Relaxed point defects in KNdS2 (R-3m)

Each is one defect in a periodic cell, named by the atoms that it adds and removes. Nearby atoms may have rearranged, and its site needn't be the most stable one. Unless it was free, the lattice is the bulk crystal's, which may come from another functional.

One S vacancy (K12Nd12S23, charge +2), loosely relaxed in r2SCAN+rVV10:
47
Lattice="-8.3415 2.408 -7.2859 -2.0854 -8.4279 -7.2859 -10.4268 1.204 7.2859" pbc="T T T"
K -10.424 -6.012 -14.56
Nd -10.421 -3.388 -11.108
S -6.314 -6.058 -9.405
S -12.457 -2.447 -9.406
S -8.406 -2.436 -9.405
K -16.669 -4.792 -7.31
K -4.19 -4.819 -7.303
K -10.418 -1.212 -7.295
K -6.267 -1.224 -7.305
K -12.607 -4.762 -7.215
K -8.25 -4.764 -7.206
S -8.334 -7.228 -5.185
S -14.622 -3.618 -5.15
S -10.429 -3.604 -5.186
S -12.593 -0.042 -5.234
S -4.114 -7.251 -5.11
S -18.822 -3.642 -5.111
S -6.229 -3.594 -5.149
S -8.337 0.065 -5.113
Nd -10.631 1.087 -3.832
Nd -6.057 1.096 -3.824
Nd -14.542 -6.022 -3.611
Nd -10.401 -6.006 -3.65
Nd -6.252 -6.024 -3.643
Nd -12.541 -2.451 -3.619
Nd -16.698 -2.414 -3.619
Nd -8.345 -2.4 -3.644
Nd -4.176 -2.407 -3.591
Nd -14.656 1.202 -3.617
S -12.498 -4.817 -2.094
S -8.326 -4.807 -2.119
S -14.609 -1.211 -2.107
S -2.081 -1.202 -2.094
S -10.422 -1.143 -2.138
S -6.265 -1.135 -2.119
S -16.678 2.423 -2.088
S -12.459 2.383 -2.139
K -10.401 -3.611 -0.026
K -6.282 -3.629 -0.02
K -12.492 0.014 -0.043
K -4.172 0.014 -0.009
K -8.339 -0.108 0.073
S -8.361 -2.425 2.134
S -12.508 -2.328 2.061
S -14.528 1.169 2.056
S -10.412 1.214 2.099
Nd -10.398 -1.151 3.675

One Nd vacancy (K12Nd11S24, charge -3), relaxed in r2SCAN+rVV10:
47
Lattice="-8.3415 2.408 -7.2859 -2.0854 -8.4279 -7.2859 -10.4268 1.204 7.2859" pbc="T T T"
Nd -10.432 -3.611 -10.933
S -10.431 -6.027 -9.385
S -6.285 -6.015 -9.416
S -12.469 -2.41 -9.399
S -8.351 -2.443 -9.415
K -16.733 -4.799 -7.365
K -4.24 -4.813 -7.275
K -6.28 -1.276 -7.278
K -14.505 -1.154 -7.264
K -10.399 -1.141 -7.303
K -8.407 -4.86 -7.21
K -12.456 -4.843 -7.213
S -8.157 -7.317 -5.265
S -10.41 -3.414 -5.267
S -4.142 -7.236 -5.165
S -18.76 -3.611 -5.192
S -14.61 -3.609 -5.218
S -6.259 -3.617 -5.176
S -8.329 0.023 -5.167
S -12.501 0.006 -5.137
Nd -14.486 -6.013 -3.67
Nd -10.429 1.194 -3.65
Nd -6.363 -6.03 -3.622
Nd -12.459 -2.501 -3.648
Nd -8.402 -2.501 -3.623
Nd -16.673 -2.404 -3.644
Nd -4.172 -2.414 -3.647
Nd -6.252 1.193 -3.647
Nd -14.655 1.286 -3.646
S -14.604 -1.217 -2.154
S -10.423 -1.196 -2.078
S -6.233 -1.174 -2.114
S -2.079 -1.208 -2.123
S -12.499 2.396 -2.082
S -12.692 -4.731 -2.026
S -8.149 -4.708 -1.997
S -16.696 2.205 -2.023
K -12.444 -7.188 -0.081
K -10.433 -3.678 -0.082
K -12.6 -0.059 -0.031
K -4.098 -0.011 -0.019
K -8.334 0.055 0.073
S -10.618 1.088 1.991
S -12.531 -2.444 2.109
S -8.342 -2.428 2.063
S -14.635 1.198 2.107
Nd -10.355 -1.12 3.615

One Nd vacancy (K12Nd11S24, charge -2, atomic moments summing to 0.6 μB), relaxed in r2SCAN+rVV10:
47
Lattice="-8.3415 2.408 -7.2859 -2.0854 -8.4279 -7.2859 -10.4268 1.204 7.2859" pbc="T T T"
Nd -10.426 -3.614 -10.933
S -10.426 -6.025 -9.385
S -6.269 -6.021 -9.415
S -12.473 -2.41 -9.398
S -8.345 -2.425 -9.414
K -16.719 -4.797 -7.353
K -4.244 -4.814 -7.264
K -6.284 -1.275 -7.264
K -14.518 -1.16 -7.266
K -10.396 -1.144 -7.316
K -8.391 -4.852 -7.227
K -12.471 -4.845 -7.227
S -8.173 -7.318 -5.261
S -10.42 -3.433 -5.253
S -4.154 -7.231 -5.165
S -18.766 -3.615 -5.196
S -14.602 -3.605 -5.209
S -6.265 -3.62 -5.162
S -12.49 0.004 -5.157
S -8.335 0.009 -5.166
Nd -14.517 -6.027 -3.696
Nd -16.687 -2.414 -3.653
Nd -14.625 1.258 -3.653
Nd -6.334 -6.026 -3.597
Nd -12.479 -2.469 -3.64
Nd -8.377 -2.481 -3.591
Nd -4.167 -2.412 -3.647
Nd -10.421 1.201 -3.64
Nd -6.253 1.199 -3.647
S -14.617 -1.216 -2.138
S -10.431 -1.197 -2.08
S -6.23 -1.175 -2.112
S -2.074 -1.205 -2.127
S -12.503 2.391 -2.083
S -12.679 -4.729 -2.035
S -8.17 -4.722 -2.004
S -16.687 2.219 -2.041
K -12.459 -7.195 -0.067
K -10.426 -3.665 -0.068
K -12.59 -0.053 -0.028
K -4.095 -0.009 -0.029
K -8.34 0.044 0.058
S -10.594 1.102 1.995
S -12.535 -2.446 2.102
S -8.335 -2.422 2.074
S -14.635 1.199 2.103
Nd -10.392 -1.138 3.583

One interstitial S atom (K12Nd12S25, charge -2), loosely relaxed in r2SCAN+rVV10:
49
Lattice="-8.3415 2.408 -7.2859 -2.0854 -8.4279 -7.2859 -10.4268 1.204 7.2859" pbc="T T T"
K -10.389 -5.999 -14.507
Nd -10.438 -3.662 -10.777
S -6.249 -6.016 -9.359
S -8.334 -2.405 -9.36
S -10.546 -6.091 -9.273
S -12.508 -2.371 -9.344
K -4.179 -4.865 -7.299
K -16.713 -4.793 -7.264
K -12.533 -4.775 -7.26
K -14.559 -1.18 -7.268
K -10.418 -1.196 -7.253
K -6.306 -1.185 -7.297
K -8.362 -4.827 -7.249
S -14.617 -3.624 -5.191
S -6.235 -3.599 -5.211
S -4.179 -7.266 -5.14
S -8.278 -7.196 -5.148
S -18.791 -3.624 -5.099
S -10.374 -3.571 -5.145
S -12.537 -0.013 -5.147
S -8.384 0.012 -5.138
Nd -14.59 -6.126 -3.729
Nd -12.517 -2.468 -3.677
Nd -4.065 -2.347 -3.738
Nd -14.654 1.232 -3.678
Nd -6.2 -5.976 -3.641
Nd -16.729 -2.435 -3.641
Nd -8.273 -2.384 -3.641
Nd -10.429 1.203 -3.65
Nd -10.362 -5.984 -3.509
Nd -6.304 1.22 -3.491
S -14.646 -1.231 -2.181
S -12.515 -4.809 -2.09
S -8.222 -4.75 -2.055
S -10.396 -1.268 -2.148
S -6.222 -1.219 -2.058
S -16.676 2.401 -2.087
S -12.552 2.463 -2.147
S -2.064 -1.191 -1.87
K -12.535 -0.017 -0.518
K -10.422 -3.653 0.02
K -8.315 -0.043 0.027
K -4.161 0.009 0.034
S -12.531 -2.866 2.094
S -8.364 -2.422 2.096
S -15.005 1.416 2.094
S -10.004 1.446 2.09
S -12.494 0.013 2.191
Nd -10.516 -1.141 3.556

One interstitial S atom (K12Nd12S25, charge -1, atomic moments summing to 0.6 μB), relaxed in r2SCAN+rVV10:
49
Lattice="-8.3415 2.408 -7.2859 -2.0854 -8.4279 -7.2859 -10.4268 1.204 7.2859" pbc="T T T"
Nd -10.418 -3.655 -10.782
S -8.318 -2.381 -9.351
S -10.52 -6.07 -9.283
S -6.227 -6.003 -9.335
S -12.515 -2.425 -9.316
K -16.704 -4.766 -7.299
K -12.54 -4.807 -7.252
K -8.329 -4.8 -7.253
K -20.801 -4.792 -7.233
K -14.598 -1.203 -7.25
K -10.389 -1.204 -7.242
S -8.304 -7.202 -5.174
S -14.616 -3.64 -5.177
S -10.389 -3.601 -5.174
S -6.196 -3.588 -5.19
S -12.524 -0.008 -5.171
S -4.146 -7.226 -5.149
S -18.775 -3.627 -5.094
S -8.322 0.019 -5.141
Nd -14.617 -6.129 -3.695
Nd -6.226 -5.994 -3.663
Nd -12.518 -2.465 -3.687
Nd -8.291 -2.411 -3.674
Nd -14.653 1.221 -3.681
Nd -10.421 1.204 -3.695
Nd -10.381 -6.002 -3.571
Nd -16.708 -2.418 -3.624
Nd -4.193 -2.421 -3.531
Nd -6.306 1.243 -3.462
S -10.358 -1.271 -2.197
S -14.596 -1.208 -2.16
S -12.531 2.469 -2.179
S -12.51 -4.82 -2.113
S -8.256 -4.776 -2.091
S -16.693 2.4 -2.113
S -6.273 -1.21 -2.026
S -2.061 -1.194 -1.887
K -12.362 0.032 -0.547
K -10.388 -3.668 -0.005
K -14.547 -3.602 0.005
K -16.655 0.026 -0.001
K -8.338 -0.037 0.034
K -4.152 0.027 0.042
S -12.407 -2.768 2.125
S -8.376 -2.411 2.114
S -12.905 -0.084 2.122
S -10.167 1.339 2.107
S -14.899 1.487 2.136
Nd -10.558 -1.144 3.562

One interstitial K atom (K13Nd12S24, charge +1), relaxed in r2SCAN+rVV10:
49
Lattice="-8.3415 2.408 -7.2859 -2.0854 -8.4279 -7.2859 -10.4268 1.204 7.2859" pbc="T T T"
Nd -10.435 -3.641 -10.897
S -10.45 -6.032 -9.362
S -6.27 -6.025 -9.419
S -8.352 -2.419 -9.419
S -12.511 -2.43 -9.339
K -4.175 -5.278 -7.351
K -6.663 -0.977 -7.352
K -20.838 -4.803 -7.27
K -16.69 -4.819 -7.28
K -12.487 -4.784 -7.262
K -8.33 -4.808 -7.29
K -14.629 -1.221 -7.251
K -10.45 -1.214 -7.254
S -8.319 -7.188 -5.184
S -18.804 -3.633 -5.18
S -14.601 -3.639 -5.191
S -10.384 -3.61 -5.184
S -12.509 0.002 -5.192
S -4.177 -7.263 -5.124
S -6.249 -3.608 -5.12
S -8.38 0.015 -5.124
Nd -14.581 -6.012 -3.65
Nd -16.712 -2.424 -3.703
Nd -12.489 -2.423 -3.696
Nd -14.599 1.231 -3.696
Nd -10.391 -6 -3.63
Nd -6.259 -6.023 -3.61
Nd -8.344 -2.409 -3.611
Nd -10.449 1.191 -3.625
Nd -6.286 1.211 -3.611
Nd -4.166 -2.406 -3.414
S -14.606 -1.21 -2.298
S -12.491 -4.811 -2.124
S -8.33 -4.81 -2.086
S -10.427 -1.233 -2.108
S -6.273 -1.193 -2.053
S -2.047 -1.183 -2.056
S -16.668 2.423 -2.124
S -12.536 2.418 -2.106
K -12.1 0.233 -0.056
K -10.431 -3.617 0.006
K -8.3 0.01 0.023
K -4.192 -0.013 0.033
K -14.59 -1.198 0.509
S -8.367 -2.395 2.094
S -12.513 -2.417 2.167
S -14.605 1.208 2.168
S -10.378 1.232 2.154
Nd -10.412 -1.194 3.635

One interstitial Nd atom (K12Nd13S24, charge +3), loosely relaxed in r2SCAN+rVV10:
49
Lattice="-8.3415 2.408 -7.2859 -2.0854 -8.4279 -7.2859 -10.4268 1.204 7.2859" pbc="T T T"
Nd -10.453 -3.693 -10.906
S -6.29 -6.091 -9.475
S -8.419 -2.406 -9.472
S -10.462 -6.041 -9.385
S -12.508 -2.453 -9.346
K -4.204 -5.447 -7.439
K -6.817 -0.915 -7.442
K -20.812 -4.789 -7.265
K -16.681 -4.775 -7.299
K -8.35 -4.826 -7.323
K -12.483 -4.762 -7.247
K -14.655 -1.238 -7.224
K -10.473 -1.224 -7.231
S -8.304 -7.2 -5.178
S -18.791 -3.624 -5.176
S -10.387 -3.592 -5.179
S -6.147 -3.547 -5.241
S -4.182 -7.277 -5.131
S -14.608 -3.607 -5.136
S -12.561 -0.028 -5.148
S -8.394 0.018 -5.134
Nd -14.528 -5.995 -3.662
Nd -16.753 -2.448 -3.668
Nd -12.464 -2.435 -3.673
Nd -10.473 1.178 -3.651
Nd -14.598 1.259 -3.672
Nd -6.252 -6.054 -3.619
Nd -10.364 -5.983 -3.647
Nd -8.37 -2.385 -3.618
Nd -6.341 1.221 -3.621
Nd -4.15 -2.394 -3.187
S -12.476 -4.827 -2.141
S -8.288 -4.785 -2.136
S -10.394 -1.246 -2.119
S -6.293 -1.178 -2.058
S -16.675 2.447 -2.141
S -12.532 2.459 -2.12
S -14.614 -1.214 -2.018
S -2.012 -1.162 -2.041
K -11.955 0.325 -0.141
K -10.392 -3.631 -0.014
K -8.278 -0.003 0.041
K -4.208 -0.031 0.058
Nd -14.581 -1.196 0.686
S -12.598 -2.358 2.054
S -8.343 -2.42 2.15
S -14.597 1.103 2.052
S -10.361 1.241 2.149
Nd -10.37 -1.158 3.626

One interstitial Nd atom (K12Nd13S24, charge +2, atomic moments summing to 0.5 μB), loosely relaxed in r2SCAN+rVV10:
49
Lattice="-8.3415 2.408 -7.2859 -2.0854 -8.4279 -7.2859 -10.4268 1.204 7.2859" pbc="T T T"
Nd -10.458 -3.669 -10.911
S -6.295 -6.078 -9.46
S -8.407 -2.416 -9.455
S -10.46 -6.04 -9.38
S -12.524 -2.462 -9.33
K -4.207 -5.429 -7.44
K -6.802 -0.925 -7.438
K -20.806 -4.785 -7.258
K -16.683 -4.779 -7.296
K -8.36 -4.832 -7.322
K -12.477 -4.762 -7.25
K -14.633 -1.224 -7.241
K -10.493 -1.213 -7.247
S -8.295 -7.205 -5.177
S -18.782 -3.62 -5.17
S -10.388 -3.583 -5.177
S -6.187 -3.568 -5.249
S -4.185 -7.273 -5.143
S -14.601 -3.6 -5.146
S -12.552 -0.022 -5.146
S -8.395 0.015 -5.143
Nd -14.547 -5.998 -3.665
Nd -10.363 -5.984 -3.654
Nd -16.744 -2.444 -3.667
Nd -12.478 -2.438 -3.658
Nd -14.61 1.248 -3.66
Nd -10.456 1.19 -3.652
Nd -6.244 -6.044 -3.614
Nd -8.357 -2.385 -3.615
Nd -6.324 1.204 -3.626
Nd -4.126 -2.387 -3.248
S -12.479 -4.843 -2.136
S -8.298 -4.79 -2.125
S -10.398 -1.237 -2.12
S -16.689 2.45 -2.135
S -12.529 2.451 -2.122
S -14.589 -1.199 -2.013
S -6.306 -1.187 -2.045
S -1.989 -1.148 -2.044
K -11.975 0.315 -0.138
K -10.399 -3.631 -0.012
K -4.207 -0.052 0.04
K -8.275 0.001 0.038
Nd -14.594 -1.203 0.727
S -12.579 -2.393 2.059
S -8.337 -2.42 2.14
S -14.615 1.139 2.054
S -10.362 1.24 2.139
Nd -10.385 -1.173 3.622

S in place of one K atom (K11Nd12S25, charge +1), loosely relaxed in r2SCAN+rVV10:
48
Lattice="-8.3415 2.408 -7.2859 -2.0854 -8.4279 -7.2859 -10.4268 1.204 7.2859" pbc="T T T"
Nd -10.409 -3.593 -10.923
S -10.45 -6.068 -9.497
S -6.247 -6.043 -9.386
S -12.56 -2.401 -9.385
S -8.314 -2.427 -9.356
K -12.52 -4.879 -7.307
K -8.358 -4.855 -7.302
K -16.764 -4.841 -7.266
K -10.527 -1.418 -7.288
S -9.319 1.671 -6.948
S -8.361 0.21 -5.669
S -8.359 -7.217 -5.189
S -14.594 -3.656 -5.172
S -10.422 -3.671 -5.184
S -6.287 -3.575 -5.202
S -12.534 -0.024 -5.247
S -4.223 -7.035 -5.12
S -18.748 -3.572 -5.145
Nd -10.481 1.277 -3.819
Nd -4.309 -2.488 -3.682
Nd -12.502 -2.405 -3.662
Nd -14.587 1.197 -3.675
Nd -6.184 1.295 -3.674
Nd -10.457 -6.072 -3.599
Nd -6.316 -6.032 -3.613
Nd -14.528 -5.941 -3.61
Nd -8.413 -2.519 -3.611
Nd -16.671 -2.404 -3.631
S -6.329 -1.167 -2.211
S -10.396 -1.124 -2.228
S -12.486 2.393 -2.159
S -12.494 -4.774 -2.125
S -8.382 -4.777 -2.083
S -14.557 -1.21 -2.126
S -16.613 2.374 -2.131
S -1.687 -1.24 -1.62
K -16.574 0.008 -0.069
K -14.536 -3.619 -0.007
K -10.514 -3.64 0.028
K -6.287 -3.619 -0.009
K -12.479 0.002 -0.004
K -8.372 0.009 -0.039
K -4.188 0.013 0.02
S -8.332 -2.432 2.088
S -12.511 -2.314 2.217
S -14.512 1.167 2.214
S -10.454 1.162 2.174
Nd -10.304 -1.263 3.666

S in place of one K atom (K11Nd12S25, charge +3), loosely relaxed in r2SCAN+rVV10:
48
Lattice="-8.3415 2.408 -7.2859 -2.0854 -8.4279 -7.2859 -10.4268 1.204 7.2859" pbc="T T T"
Nd -10.306 -3.583 -10.915
S -10.469 -6.054 -9.502
S -12.573 -2.499 -9.535
S -6.266 -6.027 -9.361
S -8.338 -2.421 -9.357
K -12.522 -4.868 -7.301
K -8.423 -4.874 -7.313
K -10.532 -1.371 -7.316
K -14.61 -1.227 -7.28
K -16.756 -4.894 -7.235
S -8.815 2.161 -6.942
S -3.801 -7.503 -5.71
S -8.397 0.495 -5.73
S -8.376 -7.218 -5.175
S -14.608 -3.651 -5.172
S -10.432 -3.658 -5.178
S -6.372 -3.686 -5.226
S -18.738 -3.597 -5.155
S -12.487 -0.001 -5.231
Nd -4.398 -2.547 -3.79
Nd -12.53 -2.414 -3.674
Nd -14.598 1.176 -3.677
Nd -10.535 -6.094 -3.608
Nd -6.459 -6.035 -3.565
Nd -14.558 -5.91 -3.592
Nd -8.45 -2.606 -3.555
Nd -16.656 -2.407 -3.626
Nd -10.494 1.156 -3.62
Nd -6.171 1.286 -3.64
S -6.363 -1.221 -2.256
S -10.398 -1.183 -2.18
S -12.471 2.408 -2.18
S -8.384 -4.861 -2.051
S -12.5 -4.761 -2.103
S -14.569 -1.194 -2.127
S -16.624 2.371 -2.11
S -1.604 -0.905 -1.246
K -14.559 -3.557 -0.059
K -16.615 0.006 -0.053
K -10.52 -3.651 0.047
K -12.513 -0.004 0.03
K -8.388 0.007 -0.017
K -4.387 -0.025 -0.028
S -8.367 -2.414 2.107
S -12.52 -2.335 2.236
S -10.51 1.149 2.201
S -14.53 1.15 2.241
Nd -10.299 -1.247 3.676

S in place of one K atom (K11Nd12S25, charge -1), loosely relaxed in r2SCAN+rVV10:
48
Lattice="-8.3415 2.408 -7.2859 -2.0854 -8.4279 -7.2859 -10.4268 1.204 7.2859" pbc="T T T"
Nd -10.422 -3.647 -10.931
S -10.417 -6.045 -9.366
S -6.239 -6.039 -9.355
S -8.33 -2.451 -9.365
S -12.515 -2.449 -9.356
K -12.511 -4.853 -7.258
K -14.597 -1.23 -7.284
K -10.346 -1.214 -7.267
K -6.271 -1.203 -7.251
K -16.767 -4.871 -7.241
K -8.361 -4.857 -7.244
K -4.173 -4.88 -7.231
S -6.297 -3.665 -5.16
S -14.597 -3.647 -5.17
S -12.48 0.038 -5.248
S -8.4 -7.21 -5.108
S -4.207 -7.213 -5.094
S -10.426 -3.666 -5.142
S -18.74 -3.628 -5.102
S -8.325 -0.053 -5.108
Nd -12.507 -2.286 -3.789
Nd -14.586 1.199 -3.659
Nd -6.278 -6.048 -3.584
Nd -4.193 -2.458 -3.64
Nd -16.665 -2.43 -3.613
Nd -8.358 -2.441 -3.603
Nd -10.381 1.219 -3.649
Nd -6.257 1.18 -3.64
Nd -14.57 -6.06 -3.548
Nd -10.518 -6.092 -3.457
S -2.165 -1.409 -2.127
S -14.566 -1.219 -2.111
S -10.451 -1.204 -2.113
S -6.252 -1.229 -2.071
S -16.597 2.232 -2.11
S -12.508 2.366 -2.084
S -8.374 -4.851 -2.027
S -12.404 -4.392 -2.038
S -12.777 -6.344 -1.46
K -12.512 -0.031 0.012
K -8.342 -0.013 0.028
K -4.037 0.008 -0.008
K -10.373 -3.636 0.112
S -12.506 -2.447 2.113
S -8.333 -2.435 2.12
S -10.421 1.194 2.142
S -14.57 1.178 2.16
Nd -10.429 -1.232 3.706

S in place of one K atom (K11Nd12S25, charge -3), relaxed in r2SCAN+rVV10:
48
Lattice="-8.3415 2.408 -7.2859 -2.0854 -8.4279 -7.2859 -10.4268 1.204 7.2859" pbc="T T T"
Nd -10.43 -3.646 -10.931
S -10.477 -6.05 -9.351
S -6.29 -6.049 -9.351
S -12.511 -2.416 -9.358
S -8.382 -2.425 -9.341
K -16.816 -4.861 -7.282
K -4.156 -4.906 -7.266
K -6.32 -1.168 -7.263
K -10.358 -1.125 -7.299
K -8.401 -4.852 -7.231
K -12.528 -4.833 -7.238
S -14.694 -3.591 -5.283
S -12.476 0.025 -5.298
S -6.283 -3.634 -5.194
S -8.378 -7.207 -5.116
S -4.212 -7.219 -5.102
S -10.431 -3.653 -5.114
S -8.359 -0.037 -5.111
S -18.721 -3.588 -4.92
Nd -12.539 -2.381 -3.761
Nd -14.589 1.17 -3.754
Nd -14.628 -6.002 -3.666
Nd -10.429 1.199 -3.668
Nd -6.304 -6.043 -3.621
Nd -16.67 -2.398 -3.58
Nd -8.377 -2.437 -3.628
Nd -4.198 -2.427 -3.631
Nd -6.29 1.212 -3.647
Nd -10.589 -6.115 -3.134
S -12.852 -4.544 -2.289
S -16.618 1.975 -2.27
S -2.138 -1.23 -2.194
S -8.255 -4.762 -2.072
S -14.563 -1.187 -2.095
S -10.463 -1.204 -2.106
S -6.26 -1.203 -2.073
S -12.525 2.373 -2.101
S -11.289 -6.509 -0.632
K -10.523 -3.7 0.004
K -6.254 -3.611 -0.015
K -12.533 -0.018 0.004
K -8.362 -0.003 0.045
K -4.071 0.026 -0.012
S -8.373 -2.492 2.006
S -12.566 -2.451 2.103
S -14.663 1.174 2.101
S -10.439 1.192 2.168
Nd -10.427 -1.242 3.632

S in place of one K atom (K11Nd12S25, charge +2, atomic moments summing to 0.7 μB), relaxed in r2SCAN+rVV10:
48
Lattice="-8.3415 2.408 -7.2859 -2.0854 -8.4279 -7.2859 -10.4268 1.204 7.2859" pbc="T T T"
Nd -10.428 -3.605 -10.935
S -10.444 -6.068 -9.472
S -6.259 -6.05 -9.382
S -12.571 -2.397 -9.427
S -8.345 -2.424 -9.367
K -16.764 -4.865 -7.251
K -12.516 -4.859 -7.29
K -8.396 -4.873 -7.305
K -10.517 -1.401 -7.291
K -14.609 -1.216 -7.281
S -8.724 1.99 -7.23
S -8.448 0.521 -5.832
S -8.376 -7.243 -5.175
S -4.215 -7.173 -5.179
S -10.415 -3.665 -5.158
S -14.599 -3.633 -5.177
S -6.364 -3.623 -5.22
S -12.493 -0.008 -5.221
S -18.763 -3.584 -5.147
Nd -4.387 -2.52 -3.767
Nd -12.507 -2.407 -3.655
Nd -14.591 1.168 -3.672
Nd -10.514 1.27 -3.654
Nd -10.478 -6.101 -3.61
Nd -6.31 -6.09 -3.642
Nd -14.547 -5.914 -3.643
Nd -16.679 -2.412 -3.621
Nd -6.18 1.297 -3.646
Nd -8.424 -2.633 -3.51
S -10.385 -1.161 -2.2
S -6.338 -1.193 -2.232
S -12.505 -4.794 -2.122
S -14.571 -1.221 -2.118
S -16.624 2.35 -2.128
S -12.515 2.387 -2.114
S -8.371 -4.874 -2.047
S -1.585 -1.05 -1.463
K -16.621 -0.009 -0.059
K -10.525 -3.662 0.037
K -14.557 -3.647 -0.011
K -12.507 -0.021 0.018
K -8.363 -0.004 -0.028
K -4.242 0.011 0.029
S -8.35 -2.438 2.096
S -12.532 -2.325 2.223
S -10.479 1.15 2.177
S -14.545 1.165 2.212
Nd -10.311 -1.279 3.639

S in place of one K atom (K11Nd12S25, charge -2, atomic moments summing to 0.7 μB), loosely relaxed in r2SCAN+rVV10:
48
Lattice="-8.3415 2.408 -7.2859 -2.0854 -8.4279 -7.2859 -10.4268 1.204 7.2859" pbc="T T T"
Nd -10.438 -3.632 -10.916
S -10.458 -6.039 -9.353
S -6.275 -6.033 -9.351
S -12.519 -2.41 -9.352
S -8.36 -2.421 -9.349
K -16.904 -4.824 -7.279
K -14.613 -1.214 -7.284
K -10.351 -1.141 -7.283
K -4.185 -4.852 -7.245
K -12.541 -4.832 -7.249
K -8.385 -4.842 -7.241
K -6.292 -1.198 -7.246
S -12.466 0.028 -5.28
S -14.663 -3.627 -5.225
S -6.293 -3.634 -5.171
S -8.375 -7.206 -5.133
S -4.197 -7.208 -5.107
S -10.43 -3.651 -5.132
S -8.339 -0.029 -5.11
S -18.743 -3.598 -4.992
Nd -12.522 -2.359 -3.742
Nd -14.56 1.17 -3.742
Nd -10.415 1.208 -3.66
Nd -14.593 -6.023 -3.587
Nd -6.28 -6.041 -3.609
Nd -16.665 -2.4 -3.594
Nd -8.369 -2.418 -3.612
Nd -4.199 -2.427 -3.634
Nd -6.278 1.201 -3.63
Nd -10.54 -6.087 -3.379
S -12.739 -4.516 -2.181
S -2.171 -1.256 -2.159
S -16.538 2.06 -2.183
S -8.311 -4.797 -2.07
S -14.578 -1.193 -2.104
S -10.456 -1.205 -2.098
S -6.26 -1.212 -2.066
S -12.525 2.381 -2.098
S -11.602 -6.695 -0.992
K -10.546 -3.798 0.007
K -12.533 -0.014 0.005
K -8.368 -0.017 0.036
K -4.077 0.032 0
S -8.386 -2.46 2.06
S -12.527 -2.43 2.128
S -14.622 1.202 2.129
S -10.439 1.196 2.155
Nd -10.427 -1.203 3.697

S in place of one Nd atom (K12Nd11S25, charge +1), loosely relaxed in r2SCAN+rVV10:
48
Lattice="-8.3415 2.408 -7.2859 -2.0854 -8.4279 -7.2859 -10.4268 1.204 7.2859" pbc="T T T"
Nd -10.451 -3.626 -11.001
S -10.439 -6.031 -9.444
S -6.295 -6.028 -9.413
S -12.483 -2.393 -9.411
S -8.362 -2.446 -9.415
K -16.737 -4.803 -7.358
K -12.555 -4.811 -7.366
K -8.334 -4.817 -7.354
K -4.196 -4.812 -7.268
K -14.588 -1.199 -7.28
K -10.434 -1.173 -7.334
K -6.263 -1.234 -7.27
S -4.253 -7.216 -5.191
S -18.788 -3.627 -5.211
S -14.592 -3.629 -5.201
S -6.281 -3.631 -5.171
S -8.372 -0.081 -5.191
S -12.55 -0.026 -5.187
S -8.768 -6.997 -5.008
S -10.439 -4.101 -5.01
S -10.449 -6.039 -4.07
Nd -16.718 -2.435 -3.704
Nd -4.132 -2.39 -3.702
Nd -10.45 1.186 -3.696
Nd -6.277 1.184 -3.715
Nd -14.604 -5.944 -3.554
Nd -12.581 -2.45 -3.569
Nd -14.663 1.158 -3.569
Nd -6.268 -5.951 -3.535
Nd -8.286 -2.46 -3.536
S -12.593 -4.769 -2.093
S -8.268 -4.779 -2.069
S -14.637 -1.232 -2.113
S -10.449 -1.221 -2.148
S -6.225 -1.192 -2.126
S -2.07 -1.2 -2.146
S -16.68 2.308 -2.097
S -12.532 2.391 -2.15
K -12.476 -7.205 -0.071
K -10.435 -3.673 -0.07
K -12.536 -0.016 -0.053
K -8.353 -0.044 -0.079
K -4.145 -0.027 -0.045
S -12.459 -2.368 2.085
S -8.349 -2.401 2.087
S -14.533 1.223 2.086
S -10.023 1.433 2.264
Nd -10.361 -1.253 3.73

S in place of one Nd atom (K12Nd11S25, charge -1), relaxed in r2SCAN+rVV10:
48
Lattice="-8.3415 2.408 -7.2859 -2.0854 -8.4279 -7.2859 -10.4268 1.204 7.2859" pbc="T T T"
Nd -10.446 -3.629 -10.972
S -10.431 -6.033 -9.424
S -6.28 -6.04 -9.384
S -8.373 -2.5 -9.373
S -12.494 -2.406 -9.41
K -16.752 -4.782 -7.35
K -12.431 -4.792 -7.258
K -10.44 -1.074 -7.312
K -8.449 -4.834 -7.242
K -4.221 -4.811 -7.246
K -6.29 -1.302 -7.214
K -14.543 -1.178 -7.246
S -10.449 -3.282 -5.28
S -8.572 -7.335 -5.173
S -4.251 -7.209 -5.156
S -6.28 -3.661 -5.154
S -18.775 -3.616 -5.188
S -14.607 -3.645 -5.19
S -8.348 0.035 -5.167
S -12.581 0.069 -5.138
S -10.414 -6.227 -4.945
Nd -4.162 -2.393 -3.672
Nd -10.463 1.197 -3.657
Nd -6.262 1.179 -3.686
Nd -12.491 -2.471 -3.621
Nd -8.398 -2.469 -3.619
Nd -16.692 -2.446 -3.646
Nd -6.327 -5.965 -3.501
Nd -14.556 -5.945 -3.543
Nd -14.665 1.135 -3.464
S -14.628 -1.264 -2.071
S -10.452 -1.188 -2.083
S -6.219 -1.185 -2.14
S -2.086 -1.19 -2.139
S -12.514 2.411 -2.062
S -12.666 -4.728 -2.035
S -8.203 -4.705 -2.01
S -16.711 2.177 -1.965
K -12.471 -7.178 -0.074
K -10.437 -3.677 -0.066
K -8.33 -0.108 -0.105
K -12.506 -0.019 -0.006
K -4.186 0 -0.008
S -12.478 -2.39 2.119
S -8.341 -2.435 2.144
S -10.173 1.127 2.103
S -14.537 1.215 2.101
Nd -10.354 -1.281 3.784
